Relaxed crystal structures

Pb3P4O13 (P-1), relaxed in r2SCAN:
{"group": "P-1", "cell": {"a": 7.371, "b": 7.857, "c": 10.224, "alpha": 102.07, "beta": 104.25, "gamma": 94.5}, "sites": [["Pb", "2i", 0.1933, 0.2308, 0.1495], ["Pb", "2i", 0.2543, 0.0219, 0.7707], ["Pb", "2i", 0.2934, 0.7729, 0.384], ["P", "2i", 0.1377, 0.4594, 0.8622], ["P", "2i", 0.1673, 0.1967, 0.4908], ["P", "2i", 0.3142, 0.8055, 0.0326], ["P", "2i", 0.3616, 0.5351, 0.6635], ["O", "2i", 0.0386, 0.1754, 0.582], ["O", "2i", 0.0374, 0.4849, 0.2182], ["O", "2i", 0.0745, 0.1483, 0.3353], ["O", "2i", 0.1165, 0.2832, 0.8952], ["O", "2i", 0.1574, 0.8872, 0.9465], ["O", "2i", 0.2278, 0.5983, 0.0054], ["O", "2i", 0.2352, 0.4083, 0.5239], ["O", "2i", 0.3002, 0.4632, 0.7841], ["O", "2i", 0.321, 0.7167, 0.6582], ["O", "2i", 0.3466, 0.1112, 0.529], ["O", "2i", 0.3448, 0.8792, 0.1875], ["O", "2i", 0.435, 0.4938, 0.3156], ["O", "2i", 0.4934, 0.8103, 0.9877]]}

B2P2O7F2 (P1), relaxed in r2SCAN:
{"group": "P1", "cell": {"a": 4.47, "b": 4.471, "c": 8.544, "alpha": 90.98, "beta": 91.3, "gamma": 61.75}, "sites": [["B", "1a", 0.02, 0.849, 0.853], ["B", "1a", 0.9448, 0.9291, 0.1486], ["P", "1a", 0.3607, 0.1635, 0.7465], ["P", "1a", 0.6108, 0.5858, 0.2565], ["O", "1a", 0.0292, -0.0211, 0.0002], ["O", "1a", 0.2749, 0.4789, 0.8429], ["O", "1a", 0.0965, 0.0415, 0.7317], ["O", "1a", 0.6932, 0.8685, 0.8009], ["O", "1a", 0.8349, 0.6637, 0.1525], ["O", "1a", 0.2365, 0.84, 0.2632], ["O", "1a", 0.6562, 0.235, 0.2187], ["F", "1a", 0.3998, 0.2482, 0.577], ["F", "1a", 0.736, 0.5847, 0.4258]]}

H2B2P2O7 (C2), relaxed in r2SCAN:
{"group": "C2", "cell": {"a": 8.025, "b": 4.352, "c": 8.033, "beta": 95.45}, "sites": [["B", "4c", 0.0009, 0.5, 0.8444], ["P", "4c", 0.166, 0.9922, 0.7287], ["O", "2a", 0, 0.6376, 0], ["O", "4c", 0.1296, 0.2526, 0.8462], ["O", "4c", 0.037, 0.7323, 0.7136], ["O", "4c", 0.3393, 0.8557, 0.7768], ["H", "4c", 0.1605, 0.1083, 0.5662]]}

H2B2P2O7 (C2/c), relaxed in r2SCAN:
{"group": "C2/c", "cell": {"a": 8.025, "b": 4.358, "c": 15.822, "beta": 94.76}, "sites": [["B", "8f", 0.0025, 0.4374, 0.1711], ["P", "8f", 0.169, 0.9297, 0.1125], ["O", "4e", 0, 0.575, 0.25], ["O", "8f", 0.131, 0.19, 0.172], ["O", "8f", 0.0403, 0.6697, 0.1048], ["O", "8f", 0.3417, 0.7935, 0.137], ["H", "8f", 0.1651, 0.0454, 0.0301]]}

H2B2P2O9 (C2), relaxed in r2SCAN:
{"group": "C2", "cell": {"a": 7.947, "b": 4.389, "c": 8.656, "beta": 90.35}, "sites": [["B", "4c", 0.0104, 0.5, 0.8554], ["P", "4c", 0.1844, 0.9904, 0.7478], ["O", "2a", 0, 0.6343, 0], ["O", "4c", 0.1408, 0.2558, 0.8521], ["O", "4c", 0.0551, 0.7339, 0.7354], ["O", "4c", 0.3528, 0.8544, 0.7971], ["O", "4c", 0.1921, 0.0988, 0.5738], ["H", "4c", 0.2431, 0.2976, 0.5515]]}

H2B2P2O7 (C2), relaxed in r2SCAN:
{"group": "C2", "cell": {"a": 8.033, "b": 4.352, "c": 8.652, "beta": 106.68}, "sites": [["B", "4c", 0.9379, 0.1375, 0.8501], ["P", "4c", 0.7271, 0.6445, 0.7384], ["O", "2a", 0, -0.001, 0], ["O", "4c", 0.8108, 0.3857, 0.8525], ["O", "4c", 0.8494, 0.9059, 0.7235], ["O", "4c", 0.5726, 0.7805, 0.7845], ["H", "4c", 0.6699, 0.5273, 0.5819]]}

H2B2P2O7 (P21212), relaxed in r2SCAN:
{"group": "P2_12_12", "cell": {"a": 7.309, "b": 7.895, "c": 4.81}, "sites": [["B", "4c", 0.1491, 0.0618, 0.977], ["P", "4c", 0.8899, 0.234, 0.7167], ["O", "2a", 0, 0, 0.1358], ["O", "4c", 0.3066, 0.1102, 0.1445], ["O", "4c", 0.0912, 0.2118, 0.8043], ["O", "4c", 0.2176, 0.9296, 0.7739], ["H", "4c", 0.8891, 0.2662, 0.4344]]}
